Relaxed structures from a DFT study of interstitial Li inside the layer in free-standing monolayer 2H-MoSe2

They can include metastable forms and reference structures, such as a clean host or a free molecule. Learned potentials proposed many of the starting structures, and made any amorphous part.

A slab (LiMo36Se72, charge +2, net moment 1 μB), relaxed in r2SCAN+rVV10:
109
Lattice="19.822 0 0 -9.911 17.1663 0 0 0 19" pbc="T T F"
Se -1.652 4.919 7.739
Se -8.134 16.136 7.748
Se 4.831 16.137 7.749
Se 3.312 1.91 7.844
Se 6.615 1.912 7.834
Se 9.904 1.912 7.834
Se 13.206 1.91 7.844
Se 1.652 4.781 7.841
Se 4.957 4.768 7.842
Se 8.259 4.77 7.838
Se 11.562 4.768 7.842
Se 14.866 4.781 7.841
Se 3.309 7.633 7.837
Se 6.61 7.621 7.836
Se 9.908 7.621 7.836
Se 13.209 7.633 7.837
Se -3.316 7.667 7.843
Se 0.012 7.667 7.843
Se -4.952 10.494 7.833
Se -1.652 10.506 7.836
Se 1.649 10.495 7.833
Se 4.953 10.475 7.834
Se 8.259 10.476 7.845
Se 11.566 10.475 7.834
Se -6.588 13.324 7.846
Se 3.285 13.324 7.846
Se 6.601 13.333 7.843
Se 9.918 13.332 7.843
Se -3.296 13.351 7.833
Se -0.007 13.351 7.833
Se -4.924 16.211 7.845
Se -1.652 16.212 7.836
Se 1.621 16.211 7.845
Se -0.003 1.874 7.899
Se 16.522 1.875 7.899
Se 8.259 16.217 7.888
Mo 6.624 0.01 9.499
Mo 9.895 0.01 9.499
Li 18.171 0.998 9.516
Mo 1.678 2.883 9.5
Mo 4.966 2.855 9.499
Mo 8.259 2.864 9.499
Mo 11.553 2.855 9.499
Mo 14.841 2.884 9.5
Mo -1.652 3.22 9.501
Mo 3.302 5.73 9.499
Mo 6.608 5.721 9.499
Mo 9.911 5.721 9.499
Mo 13.217 5.73 9.499
Mo -3.291 5.755 9.5
Mo -0.013 5.755 9.5
Mo -1.652 8.609 9.499
Mo 1.665 8.601 9.499
Mo 4.963 8.576 9.499
Mo 8.259 8.569 9.499
Mo 11.556 8.576 9.499
Mo 14.854 8.601 9.499
Mo 3.301 11.421 9.499
Mo 6.597 11.433 9.499
Mo 9.922 11.433 9.499
Mo 13.218 11.421 9.499
Mo -3.305 11.451 9.499
Mo 0.001 11.451 9.499
Mo -8.239 14.306 9.5
Mo -4.937 14.297 9.499
Mo -1.652 14.304 9.499
Mo 1.633 14.297 9.499
Mo 4.936 14.306 9.5
Mo 8.26 14.272 9.5
Mo -9.635 16.968 9.501
Mo 6.333 16.969 9.501
Mo -6.6 17.144 9.499
Mo 3.296 17.144 9.5
Se 0 1.876 11.106
Se 16.518 1.877 11.106
Se 8.259 16.214 11.116
Se 3.313 1.91 11.155
Se 6.616 1.912 11.164
Se 9.903 1.912 11.164
Se 13.205 1.91 11.156
Se 1.653 4.782 11.158
Se 4.957 4.769 11.156
Se 8.259 4.77 11.159
Se 11.561 4.769 11.156
Se 14.866 4.782 11.158
Se 3.309 7.633 11.161
Se 6.61 7.621 11.162
Se 9.908 7.621 11.162
Se 13.209 7.633 11.161
Se -3.316 7.668 11.156
Se 0.012 7.668 11.155
Se -4.952 10.495 11.165
Se -1.652 10.506 11.161
Se 1.649 10.495 11.164
Se 4.953 10.475 11.164
Se 8.259 10.475 11.153
Se 11.566 10.475 11.163
Se -6.588 13.324 11.152
Se 3.285 13.324 11.153
Se 6.6 13.332 11.156
Se 9.919 13.331 11.157
Se -3.296 13.351 11.165
Se -0.007 13.351 11.165
Se -4.923 16.21 11.153
Se -1.652 16.212 11.162
Se 1.62 16.211 11.154
Se -1.652 4.92 11.261
Se -8.133 16.136 11.252
Se 4.83 16.136 11.251

A slab (LiMo36Se72, net moment 3 μB), relaxed in r2SCAN+rVV10:
109
Lattice="19.822 0 0 -9.911 17.1663 0 0 0 19" pbc="T T F"
Se -1.651 4.93 7.747
Se -8.12 16.132 7.745
Se 4.817 16.132 7.748
Se 3.319 1.902 7.844
Se 6.617 1.91 7.839
Se 9.905 1.909 7.84
Se 13.202 1.901 7.846
Se 1.655 4.785 7.845
Se 4.959 4.77 7.846
Se 8.261 4.771 7.841
Se 11.563 4.769 7.848
Se 14.866 4.784 7.847
Se 3.311 7.636 7.839
Se 6.611 7.628 7.841
Se 9.91 7.628 7.841
Se 13.21 7.635 7.84
Se -3.315 7.672 7.843
Se 0.014 7.672 7.842
Se -4.949 10.493 7.835
Se -1.65 10.503 7.836
Se 1.648 10.494 7.836
Se 4.954 10.483 7.84
Se 8.26 10.489 7.847
Se 11.566 10.483 7.839
Se -6.576 13.319 7.841
Se -3.292 13.346 7.835
Se -0.009 13.346 7.837
Se 3.275 13.32 7.843
Se 6.596 13.342 7.846
Se 9.924 13.342 7.845
Se -4.911 16.203 7.841
Se -1.65 16.207 7.835
Se 1.611 16.203 7.843
Se -0.003 1.906 7.908
Se 16.524 1.905 7.911
Se 8.259 16.216 7.909
Mo 6.631 0.001 9.498
Mo 9.89 0.001 9.5
Li 18.17 0.955 9.502
Mo 1.692 2.884 9.5
Mo 4.968 2.855 9.499
Mo 8.26 2.865 9.499
Mo 11.553 2.854 9.501
Mo 14.829 2.884 9.503
Mo -1.649 3.218 9.502
Mo 3.305 5.736 9.499
Mo 6.612 5.724 9.499
Mo 9.91 5.724 9.5
Mo 13.217 5.735 9.501
Mo -3.294 5.771 9.501
Mo -0.007 5.772 9.5
Mo -4.966 8.603 9.5
Mo -1.65 8.611 9.5
Mo 1.665 8.603 9.499
Mo 4.961 8.581 9.5
Mo 8.261 8.58 9.5
Mo 11.561 8.582 9.5
Mo -6.595 11.425 9.499
Mo -3.299 11.447 9.499
Mo -0.002 11.446 9.499
Mo 3.294 11.425 9.5
Mo 6.597 11.438 9.5
Mo 9.924 11.438 9.499
Mo -8.212 14.288 9.498
Mo -4.93 14.292 9.498
Mo -1.651 14.302 9.499
Mo 1.63 14.292 9.5
Mo 4.91 14.288 9.501
Mo 8.26 14.26 9.501
Mo -9.603 16.989 9.499
Mo 6.301 16.987 9.502
Mo -6.568 17.135 9.498
Mo 3.267 17.135 9.501
Se -0.002 1.905 11.092
Se 16.526 1.904 11.092
Se 8.261 16.217 11.093
Se 3.32 1.901 11.154
Se 6.616 1.909 11.159
Se 9.904 1.909 11.16
Se 13.201 1.901 11.156
Se 1.656 4.784 11.155
Se 4.959 4.77 11.152
Se 8.26 4.771 11.158
Se 11.562 4.77 11.154
Se 14.866 4.785 11.156
Se 3.311 7.636 11.159
Se 6.611 7.628 11.158
Se 9.91 7.628 11.158
Se 13.21 7.637 11.16
Se -3.315 7.673 11.157
Se 0.014 7.673 11.157
Se -4.949 10.495 11.163
Se -1.651 10.503 11.162
Se 1.648 10.494 11.164
Se 4.954 10.483 11.16
Se 8.261 10.489 11.153
Se 11.567 10.483 11.159
Se -6.576 13.32 11.156
Se -3.292 13.346 11.162
Se -0.01 13.346 11.162
Se 3.274 13.319 11.158
Se 6.596 13.342 11.156
Se 9.926 13.342 11.154
Se -4.911 16.203 11.155
Se -1.651 16.207 11.163
Se 1.609 16.203 11.158
Se -1.65 4.932 11.255
Se -8.118 16.132 11.252
Se 4.816 16.131 11.254

A slab (LiMo36Se72, net moment 1 μB), relaxed in r2SCAN+rVV10:
109
Lattice="19.822 0 0 -9.911 17.1663 0 0 0 19" pbc="T T F"
Se -8.118 16.134 7.749
Se 3.321 1.901 7.845
Se 6.617 1.909 7.839
Se 9.903 1.909 7.84
Se 13.198 1.901 7.845
Se 1.656 4.783 7.844
Se 4.958 4.77 7.846
Se 8.26 4.772 7.841
Se 11.562 4.769 7.847
Se 14.864 4.783 7.844
Se -1.651 4.922 7.752
Se 3.31 7.636 7.839
Se 6.611 7.629 7.841
Se 9.909 7.629 7.841
Se 13.21 7.636 7.84
Se -3.315 7.669 7.843
Se 0.013 7.669 7.843
Se -4.95 10.493 7.836
Se -1.651 10.501 7.838
Se 1.647 10.493 7.836
Se 4.954 10.484 7.84
Se 8.26 10.49 7.847
Se 11.566 10.484 7.839
Se -6.577 13.321 7.843
Se -3.292 13.344 7.837
Se -0.01 13.345 7.838
Se 3.274 13.32 7.844
Se 6.596 13.345 7.844
Se 9.923 13.345 7.844
Se 4.815 16.134 7.75
Se -4.91 16.202 7.842
Se -1.651 16.206 7.836
Se 1.608 16.202 7.842
Se 0.001 1.907 7.903
Se 16.518 1.906 7.904
Se 8.259 16.224 7.908
Mo 6.631 0 9.5
Mo 9.888 0 9.5
Li 18.17 0.936 9.512
Mo 1.693 2.883 9.499
Mo 4.969 2.855 9.499
Mo 8.26 2.865 9.5
Mo 11.551 2.854 9.5
Mo 14.827 2.883 9.499
Mo -1.651 3.2 9.499
Mo 3.305 5.735 9.499
Mo 6.611 5.725 9.499
Mo 9.909 5.725 9.5
Mo 13.215 5.735 9.5
Mo -3.295 5.768 9.5
Mo -0.007 5.768 9.499
Mo -4.966 8.601 9.5
Mo -1.651 8.608 9.5
Mo 1.664 8.601 9.5
Mo 4.96 8.582 9.499
Mo 8.26 8.581 9.499
Mo 11.56 8.582 9.5
Mo -6.596 11.425 9.5
Mo -3.3 11.445 9.5
Mo -0.002 11.445 9.5
Mo 3.294 11.425 9.5
Mo 6.596 11.44 9.5
Mo 9.923 11.44 9.499
Mo -8.214 14.291 9.5
Mo -4.93 14.292 9.5
Mo -1.651 14.301 9.5
Mo 1.628 14.292 9.501
Mo 4.911 14.29 9.5
Mo 8.26 14.263 9.499
Mo -9.601 16.996 9.499
Mo 6.299 16.996 9.5
Mo -6.565 17.134 9.499
Mo 3.263 17.134 9.501
Se 0.003 1.909 11.096
Se 16.516 1.908 11.096
Se 8.26 16.221 11.094
Se 3.321 1.901 11.154
Se 6.616 1.909 11.16
Se 9.903 1.909 11.16
Se 13.199 1.901 11.154
Se 1.656 4.783 11.154
Se 4.958 4.77 11.152
Se 8.26 4.772 11.158
Se 11.561 4.77 11.153
Se 14.864 4.783 11.154
Se -1.651 4.922 11.247
Se 3.31 7.635 11.159
Se 6.611 7.629 11.158
Se 9.909 7.629 11.158
Se 13.21 7.636 11.159
Se -3.316 7.669 11.157
Se 0.013 7.668 11.157
Se -4.95 10.493 11.164
Se -1.651 10.501 11.163
Se 1.647 10.492 11.164
Se 4.954 10.484 11.16
Se 8.26 10.49 11.152
Se 11.566 10.484 11.16
Se -6.577 13.321 11.156
Se -3.293 13.345 11.163
Se -0.01 13.345 11.163
Se 3.275 13.32 11.157
Se 6.596 13.345 11.155
Se 9.923 13.345 11.154
Se -4.91 16.202 11.158
Se -1.651 16.206 11.164
Se 1.608 16.202 11.158
Se -8.118 16.134 11.251
Se 4.815 16.134 11.251

A slab (LiMo36Se72, net moment 1 μB), relaxed in r2SCAN+rVV10:
109
Lattice="19.822 0 0 -9.911 17.1663 0 0 0 19" pbc="T T F"
Li 0.001 0 7.067
Se 3.327 1.92 8.592
Se 6.621 1.909 8.614
Se 9.912 1.909 8.618
Se 13.202 1.909 8.614
Se 16.497 1.92 8.592
Se 0.001 1.956 8.6
Se -1.661 4.788 8.608
Se 1.663 4.788 8.608
Se 4.964 4.779 8.614
Se 8.263 4.77 8.618
Se 11.561 4.77 8.618
Se 14.859 4.779 8.614
Se -3.305 7.637 8.617
Se 0.001 7.638 8.616
Se 3.306 7.637 8.617
Se 6.609 7.629 8.618
Se 9.912 7.626 8.618
Se 13.214 7.629 8.618
Se -4.949 10.485 8.617
Se -1.65 10.491 8.62
Se 1.651 10.491 8.62
Se 4.951 10.485 8.617
Se 8.255 10.478 8.614
Se 11.569 10.478 8.614
Se -6.595 13.333 8.608
Se -3.296 13.347 8.616
Se 3.297 13.347 8.616
Se 6.596 13.333 8.609
Se 9.912 13.326 8.592
Se 0.001 13.35 8.62
Se -8.216 16.188 8.599
Se -4.933 16.211 8.608
Se -1.644 16.21 8.617
Se 1.645 16.21 8.617
Se 4.934 16.211 8.608
Se 8.217 16.188 8.6
Mo 0.001 -0.001 10.23
Mo 3.325 0.02 10.251
Mo 6.616 0 10.269
Mo 9.912 0.002 10.275
Mo 13.207 -0.001 10.269
Mo 16.497 0.02 10.251
Mo 1.68 2.869 10.251
Mo 4.961 2.864 10.262
Mo 8.264 2.864 10.274
Mo 11.559 2.864 10.274
Mo 14.862 2.864 10.262
Mo 18.143 2.869 10.251
Mo -3.307 5.729 10.269
Mo 0.001 5.726 10.265
Mo 3.308 5.729 10.269
Mo 6.613 5.724 10.274
Mo 9.912 5.722 10.276
Mo 13.211 5.724 10.274
Mo -1.651 8.585 10.275
Mo 1.653 8.585 10.275
Mo 4.958 8.582 10.275
Mo 8.26 8.578 10.274
Mo 11.563 8.578 10.274
Mo 14.865 8.582 10.275
Mo -6.602 11.437 10.269
Mo -3.302 11.443 10.275
Mo 0.001 11.444 10.277
Mo 3.303 11.443 10.275
Mo 6.604 11.437 10.269
Mo 9.912 11.439 10.262
Mo -4.951 14.303 10.265
Mo -1.65 14.305 10.275
Mo 1.651 14.305 10.275
Mo 4.953 14.303 10.265
Mo 8.267 14.277 10.251
Mo 11.557 14.277 10.251
Se 0.001 1.906 11.884
Se 3.309 1.91 11.916
Se 6.609 1.909 11.924
Se 9.912 1.91 11.932
Se 13.214 1.909 11.924
Se 16.514 1.91 11.916
Se -1.654 4.766 11.917
Se 1.656 4.766 11.917
Se 4.958 4.769 11.924
Se 8.26 4.769 11.932
Se 11.563 4.769 11.932
Se 14.865 4.769 11.924
Se -3.304 7.63 11.931
Se 0.001 7.628 11.928
Se 3.305 7.63 11.931
Se 6.61 7.628 11.932
Se 9.912 7.629 11.932
Se 13.213 7.628 11.932
Se -4.955 10.49 11.931
Se -1.652 10.49 11.933
Se 1.653 10.49 11.933
Se 4.956 10.49 11.931
Se 8.261 10.488 11.924
Se 11.563 10.488 11.924
Se 6.612 13.35 11.917
Se 9.912 13.345 11.916
Se -6.611 13.35 11.917
Se -3.305 13.352 11.928
Se 0.001 13.352 11.933
Se 3.306 13.352 11.928
Se -8.259 16.213 11.885
Se -4.956 16.217 11.917
Se -1.65 16.213 11.931
Se 1.652 16.213 11.931
Se 4.957 16.217 11.917
Se 8.261 16.213 11.885

A slab (LiMo36Se72, charge +1), relaxed in r2SCAN+rVV10:
109
Lattice="19.822 0 0 -9.911 17.1663 0 0 0 19" pbc="T T F"
Li 0.003 0.002 7.025
Se 0.001 1.944 8.64
Se 3.322 1.917 8.638
Se 16.502 1.918 8.64
Se -1.66 4.783 8.65
Se 1.661 4.783 8.648
Se -6.599 13.337 8.648
Se 6.599 13.336 8.65
Se 9.911 13.331 8.639
Se -8.227 16.194 8.639
Se -4.938 16.212 8.648
Se 8.228 16.194 8.64
Se 6.619 1.91 8.652
Se 9.913 1.908 8.657
Se 13.207 1.91 8.654
Se 4.964 4.775 8.651
Se 8.263 4.769 8.655
Se 11.562 4.77 8.656
Se 14.86 4.775 8.653
Se -3.306 7.634 8.656
Se 0 7.632 8.656
Se 3.306 7.633 8.656
Se 6.608 7.628 8.656
Se 9.911 7.626 8.655
Se 13.214 7.629 8.656
Se -4.953 10.487 8.655
Se -1.651 10.491 8.659
Se 1.652 10.491 8.659
Se 4.953 10.486 8.657
Se 8.256 10.48 8.652
Se 11.565 10.481 8.651
Se -3.3 13.35 8.656
Se 0.001 13.352 8.659
Se 3.302 13.351 8.658
Se -1.645 16.213 8.656
Se 1.649 16.213 8.657
Se 4.94 16.212 8.651
Mo 0.001 0 10.281
Mo 3.315 0.01 10.294
Mo 6.612 0.003 10.311
Mo 9.912 0.002 10.316
Mo 13.212 0.003 10.313
Mo 16.509 0.011 10.297
Mo 1.668 2.865 10.295
Mo 4.962 2.863 10.304
Mo 8.263 2.863 10.314
Mo 11.562 2.863 10.315
Mo 14.863 2.865 10.307
Mo 18.157 2.865 10.296
Mo 0.001 5.719 10.309
Mo 3.309 5.724 10.31
Mo 6.611 5.722 10.313
Mo 9.912 5.722 10.315
Mo 13.212 5.723 10.314
Mo 16.514 5.725 10.312
Mo -4.957 8.583 10.315
Mo -1.653 8.582 10.315
Mo 1.653 8.582 10.315
Mo 4.957 8.582 10.315
Mo 8.26 8.58 10.313
Mo 11.562 8.58 10.313
Mo -3.305 11.444 10.315
Mo 0 11.444 10.317
Mo 3.306 11.444 10.316
Mo 6.607 11.438 10.311
Mo 9.91 11.438 10.305
Mo 13.214 11.439 10.31
Mo -4.958 14.306 10.308
Mo -1.652 14.307 10.315
Mo 1.653 14.307 10.317
Mo 4.959 14.307 10.31
Mo 8.264 14.29 10.296
Mo 11.559 14.29 10.295
Se 0.002 1.904 11.94
Se -8.261 16.214 11.939
Se 8.263 16.214 11.94
Se 3.308 1.909 11.959
Se 6.609 1.91 11.969
Se 9.912 1.91 11.974
Se 13.215 1.911 11.971
Se 16.517 1.909 11.961
Se -1.654 4.765 11.964
Se 1.656 4.764 11.963
Se 4.959 4.767 11.968
Se 8.261 4.769 11.973
Se 11.562 4.77 11.974
Se 14.864 4.769 11.97
Se -3.305 7.629 11.973
Se 0 7.625 11.971
Se 3.306 7.627 11.973
Se 6.61 7.627 11.973
Se 9.911 7.628 11.973
Se 13.213 7.629 11.973
Se -4.958 10.49 11.972
Se -1.653 10.49 11.974
Se 1.653 10.49 11.974
Se 4.957 10.489 11.974
Se 8.261 10.487 11.969
Se 11.56 10.488 11.968
Se 6.614 13.35 11.965
Se 9.912 13.347 11.96
Se -6.612 13.351 11.963
Se -3.308 13.354 11.97
Se 0 13.353 11.975
Se 3.308 13.354 11.972
Se -4.957 16.217 11.963
Se -1.651 16.215 11.973
Se 1.653 16.215 11.975
Se 4.96 16.218 11.965

A slab (LiMo36Se72, charge +1), relaxed in r2SCAN+rVV10:
109
Lattice="19.822 0 0 -9.911 17.1663 0 0 0 19" pbc="T T F"
Li 18.172 0.955 6.971
Se 0.016 1.917 8.702
Se 3.322 1.91 8.704
Se 6.613 1.908 8.71
Se 9.907 1.908 8.711
Se 13.199 1.91 8.705
Se 16.506 1.917 8.703
Se -1.652 4.782 8.706
Se 1.662 4.783 8.705
Se 4.962 4.772 8.709
Se 8.259 4.769 8.711
Se 11.557 4.772 8.709
Se 14.856 4.783 8.705
Se -3.306 7.633 8.711
Se 0.002 7.634 8.712
Se 3.306 7.634 8.711
Se 6.607 7.629 8.711
Se 9.909 7.629 8.711
Se 13.211 7.634 8.71
Se -4.956 10.49 8.711
Se -1.651 10.491 8.713
Se 1.652 10.491 8.713
Se 4.953 10.486 8.711
Se 8.258 10.483 8.708
Se 11.564 10.486 8.709
Se -6.604 13.348 8.709
Se 3.302 13.349 8.712
Se 6.6 13.336 8.704
Se 9.918 13.335 8.703
Se -3.302 13.351 8.712
Se 0.001 13.352 8.713
Se -8.247 16.207 8.704
Se -4.951 16.212 8.71
Se -1.651 16.213 8.712
Se 1.649 16.213 8.712
Se 4.946 16.207 8.706
Se 8.261 16.196 8.701
Mo 3.305 0.003 10.363
Mo 6.609 0.002 10.369
Mo 9.911 0.002 10.37
Mo 13.216 0.004 10.365
Mo -1.65 2.87 10.357
Mo 1.667 2.87 10.354
Mo 4.961 2.864 10.366
Mo 8.26 2.863 10.37
Mo 11.559 2.864 10.367
Mo 14.854 2.87 10.355
Mo 0.003 5.722 10.366
Mo 3.308 5.725 10.367
Mo 6.609 5.723 10.369
Mo 9.909 5.723 10.369
Mo 13.21 5.726 10.366
Mo 16.515 5.721 10.365
Mo -1.652 8.582 10.37
Mo 1.654 8.583 10.371
Mo 4.957 8.582 10.371
Mo 8.258 8.581 10.369
Mo 11.56 8.582 10.369
Mo 14.864 8.583 10.369
Mo -3.304 11.444 10.37
Mo 0.001 11.444 10.371
Mo 3.305 11.444 10.371
Mo 6.607 11.439 10.366
Mo 9.91 11.439 10.365
Mo 13.212 11.443 10.368
Mo -4.957 14.305 10.368
Mo -1.651 14.306 10.37
Mo 1.654 14.307 10.37
Mo 4.959 14.304 10.365
Mo 8.26 14.29 10.353
Mo 11.562 14.303 10.363
Mo -9.903 17.163 10.355
Mo 6.603 17.163 10.356
Se 0.007 1.911 12.007
Se 3.306 1.913 12.021
Se 6.609 1.909 12.028
Se 9.911 1.909 12.028
Se 13.214 1.913 12.022
Se 16.515 1.911 12.007
Se -1.652 4.767 12.021
Se 1.658 4.767 12.022
Se 4.958 4.77 12.027
Se 8.259 4.77 12.029
Se 11.56 4.77 12.027
Se 14.86 4.768 12.022
Se -3.306 7.628 12.027
Se 0.001 7.628 12.027
Se 3.305 7.629 12.029
Se 6.608 7.629 12.029
Se 9.909 7.629 12.028
Se 13.212 7.63 12.028
Se -4.957 10.491 12.027
Se -1.653 10.49 12.028
Se 1.652 10.491 12.029
Se 4.957 10.489 12.029
Se 8.259 10.488 12.026
Se 11.561 10.489 12.026
Se 6.613 13.348 12.021
Se 9.908 13.347 12.019
Se -6.61 13.351 12.024
Se -3.305 13.352 12.027
Se 0.001 13.353 12.029
Se 3.307 13.353 12.027
Se -8.26 16.213 12.019
Se -4.957 16.215 12.025
Se -1.652 16.214 12.028
Se 1.654 16.216 12.027
Se 4.96 16.214 12.02
Se 8.261 16.207 12.006

A slab (LiMo36Se72, charge +1), relaxed in HSE06:
109
Lattice="19.6876 0 0 -9.8438 17.05 0 0 0 19" pbc="T T F"
Li 0.002 0.002 7.039
Se 0.001 1.936 8.629
Se 3.303 1.907 8.631
Se 13.113 1.898 8.65
Se 16.386 1.907 8.63
Se 14.757 4.746 8.65
Se -1.65 4.756 8.643
Se 1.651 4.756 8.643
Se -6.55 13.243 8.643
Se 6.551 13.243 8.643
Se 9.844 13.237 8.631
Se -8.167 16.082 8.629
Se -4.9 16.102 8.643
Se 4.901 16.102 8.642
Se 8.168 16.082 8.629
Se 6.576 1.898 8.65
Se 9.844 1.896 8.657
Se 4.931 4.746 8.65
Se 8.207 4.738 8.657
Se 11.481 4.738 8.657
Se -3.283 7.585 8.655
Se 0 7.584 8.655
Se 3.284 7.584 8.656
Se 6.564 7.577 8.657
Se 9.844 7.574 8.657
Se 13.124 7.578 8.657
Se -4.917 10.414 8.656
Se -1.639 10.42 8.66
Se 1.64 10.42 8.66
Se 4.918 10.414 8.656
Se 8.2 10.407 8.65
Se 11.489 10.407 8.651
Se -3.276 13.258 8.655
Se 0 13.26 8.66
Se 3.276 13.258 8.655
Se -1.633 16.102 8.656
Se 1.634 16.102 8.655
Mo 0 0 10.258
Mo 3.293 0.011 10.278
Mo 6.568 0.002 10.301
Mo 9.844 0.002 10.309
Mo 13.121 0.002 10.301
Mo 16.395 0.011 10.277
Mo 1.656 2.846 10.278
Mo 4.928 2.845 10.294
Mo 8.206 2.844 10.307
Mo 11.483 2.844 10.307
Mo 14.761 2.845 10.293
Mo 18.032 2.846 10.278
Mo 0.001 5.681 10.297
Mo 3.286 5.687 10.301
Mo 6.566 5.684 10.308
Mo 9.844 5.683 10.31
Mo 13.122 5.684 10.307
Mo 16.402 5.687 10.301
Mo -4.923 8.524 10.309
Mo -1.641 8.524 10.309
Mo 1.642 8.524 10.309
Mo 4.924 8.524 10.309
Mo 8.205 8.522 10.308
Mo 11.484 8.522 10.308
Mo -3.282 11.366 10.309
Mo 0 11.367 10.312
Mo 3.283 11.366 10.309
Mo 6.562 11.361 10.301
Mo 9.844 11.36 10.294
Mo 13.126 11.361 10.302
Mo -4.924 14.21 10.297
Mo -1.64 14.21 10.309
Mo 1.641 14.21 10.308
Mo 4.924 14.21 10.296
Mo 8.207 14.193 10.278
Mo 11.481 14.193 10.279
Se 0 1.89 11.912
Se 3.283 1.895 11.937
Se 16.405 1.895 11.937
Se -1.643 4.729 11.943
Se 1.644 4.73 11.943
Se -6.569 13.262 11.944
Se 6.57 13.262 11.943
Se 9.844 13.259 11.937
Se -8.207 16.106 11.912
Se -4.926 16.108 11.943
Se 4.927 16.109 11.942
Se 8.208 16.106 11.912
Se 6.562 1.897 11.953
Se 9.844 1.896 11.96
Se 13.126 1.897 11.952
Se 4.924 4.734 11.953
Se 8.204 4.736 11.961
Se 11.485 4.736 11.961
Se 14.765 4.734 11.953
Se -3.282 7.576 11.959
Se 0 7.572 11.955
Se 3.283 7.576 11.959
Se 6.565 7.577 11.961
Se 9.844 7.577 11.961
Se 13.124 7.577 11.96
Se -4.924 10.419 11.959
Se -1.641 10.419 11.961
Se 1.642 10.419 11.961
Se 4.925 10.419 11.959
Se 8.206 10.419 11.953
Se 11.483 10.419 11.953
Se -3.286 13.264 11.956
Se 0.001 13.263 11.961
Se 3.287 13.265 11.955
Se -1.641 16.105 11.959
Se 1.642 16.105 11.958

A slab (LiMo36Se72, charge +1), relaxed in HSE06:
109
Lattice="19.6876 0 0 -9.8438 17.05 0 0 0 19" pbc="T T F"
Li 18.05 0.95 6.98
Se 0.017 1.903 8.696
Se 3.303 1.896 8.702
Se 6.57 1.895 8.713
Se 9.837 1.895 8.713
Se 13.104 1.896 8.701
Se 16.391 1.904 8.696
Se 4.931 4.741 8.711
Se 8.204 4.737 8.715
Se 11.477 4.741 8.711
Se -1.64 4.753 8.7
Se 1.654 4.754 8.702
Se 14.754 4.754 8.702
Se -3.283 7.586 8.712
Se 0.003 7.586 8.712
Se 3.285 7.584 8.713
Se 6.564 7.577 8.715
Se 9.843 7.577 8.715
Se 13.122 7.584 8.713
Se -4.92 10.42 8.717
Se -1.64 10.422 8.719
Se 1.64 10.42 8.717
Se 4.919 10.414 8.713
Se 8.204 10.41 8.711
Se 11.488 10.414 8.714
Se 6.554 13.242 8.702
Se 9.854 13.242 8.702
Se -6.556 13.256 8.713
Se -3.279 13.26 8.719
Se -0.001 13.26 8.719
Se 3.276 13.255 8.712
Se -8.188 16.094 8.701
Se -4.913 16.101 8.713
Se -1.64 16.101 8.717
Se 1.633 16.101 8.712
Se 4.908 16.094 8.701
Se 8.204 16.084 8.696
Mo -1.64 2.85 10.341
Mo 1.655 2.85 10.341
Mo 14.752 2.85 10.341
Mo 8.204 14.192 10.341
Mo -9.836 17.046 10.341
Mo 6.556 17.046 10.341
Mo 3.283 0.003 10.355
Mo 6.564 0.002 10.366
Mo 9.843 0.002 10.366
Mo 13.124 0.003 10.355
Mo 4.928 2.844 10.36
Mo 8.204 2.844 10.367
Mo 11.48 2.844 10.36
Mo 0.004 5.683 10.354
Mo 3.287 5.687 10.36
Mo 6.565 5.684 10.366
Mo 9.843 5.684 10.366
Mo 13.121 5.687 10.36
Mo 16.404 5.683 10.354
Mo -4.923 8.525 10.366
Mo -1.64 8.524 10.366
Mo 1.643 8.525 10.366
Mo 4.924 8.524 10.367
Mo 8.204 8.523 10.366
Mo 11.483 8.524 10.367
Mo -6.563 11.365 10.366
Mo -3.281 11.366 10.37
Mo 0.001 11.366 10.37
Mo 3.283 11.365 10.366
Mo 6.563 11.361 10.36
Mo 9.845 11.361 10.36
Mo -4.922 14.209 10.366
Mo -1.64 14.209 10.37
Mo 1.642 14.209 10.366
Mo 4.924 14.206 10.355
Mo 11.484 14.206 10.355
Se 0.005 1.897 11.984
Se 3.281 1.9 12.004
Se 6.563 1.897 12.017
Se 9.845 1.897 12.017
Se 13.126 1.9 12.004
Se 16.402 1.897 11.984
Se -1.64 4.732 12.001
Se 1.646 4.733 12.004
Se 4.924 4.737 12.014
Se 8.204 4.737 12.019
Se 11.484 4.737 12.014
Se 14.762 4.733 12.003
Se -3.282 7.573 12.013
Se 0.002 7.573 12.013
Se 3.284 7.577 12.016
Se 6.564 7.577 12.019
Se 9.843 7.577 12.019
Se 13.124 7.576 12.017
Se -4.923 10.418 12.019
Se -1.64 10.417 12.02
Se 1.643 10.418 12.019
Se 4.925 10.419 12.017
Se 8.204 10.418 12.014
Se 11.483 10.418 12.017
Se -6.566 13.262 12.014
Se -3.282 13.262 12.02
Se 0.003 13.262 12.02
Se 3.286 13.262 12.014
Se 6.568 13.259 12.004
Se 9.839 13.259 12.004
Se -8.206 16.105 12.001
Se -4.924 16.106 12.014
Se -1.64 16.105 12.019
Se 1.645 16.106 12.013
Se 4.926 16.105 12
Se 8.204 16.098 11.984
